Relaxed point defects in Co3S4 (Fd-3m)

Each is one defect in a periodic cell, named by the atoms that it adds and removes. Nearby atoms may have rearranged, and its site needn't be the most stable one. Unless it was free, the lattice is the bulk crystal's, which may come from another functional.

One interstitial He atom (Co24HeS32), relaxed in r2SCAN with the lattice free:
57
Lattice="-9.4666 -0.0138 -0.0138 0.0138 9.4664 0.0139 -0.0138 -0.0139 -9.4664" pbc="T T T"
Co -4.762 -0.004 -9.456
He -0.03 0.004 -9.448
S -2.547 0.102 -9.351
Co -2.387 2.362 -9.449
Co -0.021 4.737 -9.443
S -9.382 6.939 -9.35
Co -7.123 7.098 -9.449
S -4.643 2.253 -9.337
S -7.231 4.842 -9.337
Co -3.564 5.921 -8.265
Co -8.272 1.213 -8.24
S -4.643 0.116 -7.199
S -2.495 2.255 -7.198
S -9.368 4.842 -7.199
S -7.229 6.989 -7.198
Co -2.387 0.003 -7.091
Co -4.745 2.372 -7.081
Co -7.112 4.739 -7.081
Co -0.014 7.112 -7.077
S -6.987 2.497 -6.956
S -4.858 4.626 -6.969
S -2.266 7.218 -6.969
S -0.113 9.371 -6.917
Co -1.199 3.552 -5.9
Co -5.932 8.285 -5.9
S -4.858 2.484 -4.827
S -7 4.626 -4.827
S -0.127 7.22 -4.821
S -2.265 9.357 -4.821
Co -0.021 0.01 -4.716
Co -7.112 2.372 -4.713
Co -4.748 4.736 -4.716
Co -2.383 7.101 -4.719
S -7.231 0.116 -4.611
S -9.368 2.253 -4.611
S -2.495 4.847 -4.606
S -4.637 6.989 -4.606
Co -3.564 1.188 -3.532
Co -8.296 5.92 -3.532
S -9.382 0.102 -2.514
S -7.229 2.255 -2.463
S -4.637 4.847 -2.464
S -2.508 6.976 -2.477
Co -7.123 0.003 -2.355
Co -2.383 4.733 -2.352
Co -4.751 7.101 -2.352
Co -0.014 2.376 -2.341
S -2.266 2.484 -2.235
S -0.127 4.631 -2.233
S -7.001 7.218 -2.235
S -4.853 9.357 -2.233
Co -5.932 3.553 -1.168
Co -1.224 8.26 -1.192
S -0.113 2.535 -0.082
S -2.265 4.631 -0.096
S -4.853 7.22 -0.096
S -6.95 9.371 -0.082

One interstitial H atom (Co30HS40, net moment 1 μB), relaxed in r2SCAN with the lattice free:
71
Lattice="-0.005 9.4441 -0.0049 -9.4376 -4.7146 -4.7138 -4.7288 4.7196 9.4425" pbc="T T T"
Co -9.447 0.021 -4.696
S -9.34 2.276 -4.59
H -9.187 -4.438 -4.434
Co -8.332 -3.583 -3.58
S -9.346 0.131 -2.453
S -7.206 2.26 -2.455
Co -7.101 0.008 -2.35
Co -4.741 -2.351 -2.349
S -7.015 -2.267 -2.265
Co -9.459 2.383 -2.344
S -4.853 -0.103 -2.237
S -9.568 4.629 -2.211
Co -10.635 -1.162 -1.159
Co -5.915 3.555 -1.166
S -6.989 -0.104 -0.102
S -9.567 2.491 -0.093
S -11.706 4.629 -0.093
S -2.263 4.624 -0.097
S -4.858 7.205 -0.106
Co -4.741 0.012 0.013
Co -2.372 2.373 0.011
Co -9.453 4.744 0.02
Co -7.105 7.092 0.003
S -2.49 0.126 0.127
S -4.625 2.261 0.125
S -7.208 4.847 0.127
S -9.349 6.988 0.128
Co -8.275 1.194 1.195
Co -3.561 5.917 1.188
S -11.929 2.267 2.27
S -2.487 2.261 2.263
S -9.346 4.851 2.274
S -7.209 6.987 2.256
S -4.63 9.568 2.257
Co -11.817 0.015 2.386
Co -4.735 2.373 2.375
Co -7.096 4.736 2.376
Co -9.459 7.1 2.377
Co -2.377 9.453 2.369
S -9.566 -0.094 2.493
S -6.985 2.487 2.489
S -4.847 4.624 2.485
S -11.708 7.212 2.489
S -2.269 7.206 2.483
Co -10.638 3.558 3.561
Co -5.918 8.277 3.553
S -4.846 2.486 4.625
S -6.987 4.626 4.626
S -9.571 7.212 4.627
S -11.689 9.35 4.627
Co -7.096 2.377 4.739
Co -4.737 4.736 4.734
Co -11.822 7.103 4.735
Co -2.379 7.094 4.735
Co -9.458 9.464 4.741
S -2.489 4.845 4.847
S -11.933 4.851 4.849
S -4.628 6.984 4.846
S -7.204 9.571 4.847
S -9.345 2.264 4.85
Co -8.286 5.912 5.919
Co -3.562 10.635 5.911
S -4.627 4.847 6.984
S -9.351 9.568 6.986
S -7.219 11.711 6.987
Co -4.744 7.094 7.099
Co -7.102 9.459 7.097
S -6.992 7.208 7.206
S -4.852 9.345 7.208
Co -5.92 13.007 8.279
S -4.854 7.226 9.345

One interstitial N atom (Co30NS40, net moment 1 μB), relaxed in r2SCAN with the lattice free:
71
Lattice="-0.0442 9.469 0.0247 -9.4101 -4.7028 -4.7051 -4.7479 -4.6878 9.4807" pbc="T T T"
Co -9.418 0.015 -4.685
S -9.327 2.26 -4.564
Co -8.207 -3.541 -3.54
S -9.367 0.128 -2.404
S -7.185 2.266 -2.424
Co -4.718 -2.342 -2.328
Co -7.087 0.014 -2.311
Co -9.439 2.36 -2.312
S -9.452 -4.88 -2.235
S -6.968 -2.228 -2.211
S -4.836 -0.087 -2.202
Co -10.807 -1.14 -1.127
Co -5.893 3.568 -1.096
S -11.668 -4.786 -0.115
S -4.835 -2.217 -0.071
S -6.963 -0.061 -0.056
Co -2.273 2.323 -0.068
S -9.566 2.528 -0.062
S -2.257 4.593 -0.104
Co -9.427 -4.676 0.021
Co -7.095 -2.314 0.034
Co -11.819 2.427 0.046
Co -4.704 0.05 0.056
S -2.447 0.065 0.063
S -9.38 -2.394 0.16
S -4.541 2.316 0.224
S -7.23 4.903 0.173
Co -8.285 1.227 1.228
Co -3.589 5.883 1.2
S -1.934 2.033 2.03
S -11.893 -7.14 2.278
S -9.37 -4.549 2.277
S -7.222 -2.402 2.287
Co -2.279 -0.059 2.32
S -4.541 0.235 2.315
Co -7.127 -4.656 2.403
Co -9.473 -2.296 2.403
Co -11.827 0.069 2.428
S -11.722 -2.187 2.531
S -9.58 -0.05 2.534
S -7.033 2.543 2.53
Co -4.792 2.533 2.524
S -2.294 7.162 2.503
S -4.968 4.74 2.557
N -2.956 2.909 2.86
Co -10.641 -5.839 3.595
Co -5.898 -1.084 3.557
S -7.02 -4.778 4.657
S -9.584 -2.189 4.662
S -11.722 -0.059 4.678
S -4.959 2.57 4.732
S -4.619 -2.411 4.842
Co -11.828 -2.307 4.794
Co -9.481 0.063 4.785
Co -7.17 2.435 4.796
Co -4.798 4.811 4.793
S -11.928 -4.555 4.915
S -7.232 0.183 4.878
S -9.413 2.32 4.916
S -2.532 4.908 4.911
Co -8.313 -3.497 5.945
Co -3.577 1.223 5.896
S -9.377 0.179 7.046
S -7.265 2.305 7.042
S -4.667 4.903 7.033
Co -4.73 -2.313 7.083
Co -7.121 0.055 7.125
S -6.998 -2.194 7.174
S -4.86 -0.058 7.227
Co -5.937 3.567 8.305
S -4.788 -2.218 9.3

One interstitial C atom (CCo30S40, net moment 0.2 μB), relaxed in r2SCAN with the lattice free:
71
Lattice="-0.0008 -9.4263 -0.002 9.4735 -4.7114 4.7552 -4.702 -4.7116 9.4409" pbc="T T T"
Co 0.05 -4.712 0.043
S 0.158 -2.46 0.157
Co 1.221 -8.249 1.224
S 0.162 -4.601 2.284
S 2.284 -2.465 2.293
Co 4.777 -7.108 2.414
Co 2.424 -4.71 2.393
Co 0.04 -2.352 2.399
S -0.079 -9.527 2.509
S 2.531 -6.943 2.494
S 4.693 -4.844 2.498
Co 3.564 -10.632 3.598
Co -1.139 -5.891 3.565
S -0.075 -11.663 4.646
S -2.23 -9.523 4.644
S 7.278 -9.493 4.577
S 4.656 -6.962 4.645
S 2.535 -4.817 4.641
Co -2.327 -11.774 4.742
Co 7.158 -11.786 4.747
Co 2.409 -7.07 4.748
Co 0.036 -9.417 4.758
Co 4.784 -4.716 4.757
S 4.888 -11.89 4.874
S 2.284 -9.324 4.87
S 0.159 -7.173 4.857
S 7.032 -4.602 4.909
Co 1.242 -12.944 5.924
Co 5.961 -8.217 5.935
S 4.891 -14.033 7.007
S -2.44 -11.863 6.99
S 7.032 -11.865 7.014
S 0.166 -9.306 7.006
S 2.304 -7.181 6.989
Co 7.14 -14.125 7.141
Co 4.781 -11.779 7.122
Co 2.414 -9.422 7.128
Co 0.057 -7.055 7.101
Co -2.331 -4.704 7.084
S 2.528 -11.655 7.241
S 4.671 -9.527 7.224
S -2.207 -6.956 7.223
S 7.261 -6.952 7.247
S -0.09 -4.805 7.178
Co -1.124 -10.597 8.292
Co 3.614 -5.923 8.274
S -2.235 -14.231 9.321
S 2.266 -14.016 9.3
Co -0.007 -14.123 9.405
S 4.672 -11.671 9.368
S 2.526 -9.556 9.4
S -0.046 -6.945 9.369
Co 2.441 -11.821 9.487
Co 4.779 -9.425 9.483
Co -2.308 -7.054 9.483
S 0.173 -11.881 9.586
S -2.408 -9.307 9.59
S 7.035 -9.306 9.591
S 4.895 -7.173 9.601
Co 1.217 -8.236 10.628
Co 5.95 -12.93 10.682
Co 1.677 -14.999 11.098
S -0.118 -14.012 11.681
S 4.915 -9.314 11.732
S 2.374 -12.03 11.789
Co 4.767 -16.498 11.87
S 2.573 -16.7 11.992
S 4.596 -14.205 11.996
C 2.741 -13.83 12.162
Co 3.636 -10.606 13.054
S 4.712 -16.39 14.124

One interstitial P atom (Co30PS40, net moment 0.7 μB), relaxed in r2SCAN with the lattice free:
71
Lattice="0.0082 -9.496 -0.0403 9.4415 -4.7362 4.7127 -4.7243 -4.7036 9.4653" pbc="T T T"
Co 1.213 -8.302 1.09
P -0.257 -2.657 2.092
S 0.087 -4.772 2.198
S 2.56 -2.521 2.193
Co 2.38 -4.754 2.301
S 2.468 -7.011 2.407
S 4.614 -4.899 2.418
S -0.128 -9.301 2.47
Co 1.003 -10.996 3.194
Co 3.543 -10.65 3.515
Co -1.302 -5.945 3.521
S 7.189 -9.647 4.525
S 4.6 -7.012 4.549
Co 7.07 -11.895 4.632
S -2.282 -9.575 4.563
S 2.467 -4.869 4.566
Co 2.333 -7.115 4.65
Co 4.712 -4.749 4.673
S 4.827 -11.978 4.752
Co -0.036 -9.376 4.75
S 2.236 -9.393 4.763
S 0.082 -7.15 4.802
S 6.959 -4.638 4.792
S -0.144 -11.684 4.887
Co 5.85 -8.375 5.789
Co 1.212 -13.067 5.854
S 4.828 -14.129 6.886
S -2.497 -11.959 6.924
S 6.967 -12.008 6.878
S 2.243 -7.232 6.915
Co 7.083 -14.24 6.999
Co 4.717 -11.871 7.01
Co 2.342 -9.503 7.035
S 0.092 -9.32 6.971
S 2.474 -11.754 7.148
S 4.603 -9.621 7.149
Co -0.005 -7.078 7.054
S 7.109 -7.03 7.141
Co -2.372 -4.717 7.072
S -2.264 -6.973 7.163
S -0.112 -4.832 7.185
Co -1.173 -10.677 8.219
Co 3.513 -5.92 8.22
S -2.248 -14.336 9.281
S 4.609 -11.733 9.281
S 2.461 -9.599 9.287
S -0.109 -6.978 9.294
Co 0.002 -14.225 9.399
Co 2.356 -11.852 9.392
Co 4.718 -9.475 9.399
S -4.623 -7.237 9.445
Co -2.338 -7.111 9.429
Co 7.069 -7.094 9.437
S 2.249 -14.109 9.496
S 0.104 -11.975 9.514
S -2.456 -9.379 9.499
S 6.979 -9.33 9.547
S 4.816 -7.218 9.507
Co 5.893 -13.02 10.579
Co 1.17 -8.294 10.584
S 2.245 -11.976 11.647
Co 4.707 -16.6 11.726
Co 2.352 -14.227 11.743
S 0.109 -14.112 11.662
S 4.818 -9.358 11.66
S 2.454 -16.485 11.838
S 4.608 -14.35 11.847
Co -0.011 -11.854 11.762
Co 3.477 -10.62 12.919
S 4.613 -16.482 13.972
Co 4.718 -14.256 14.086
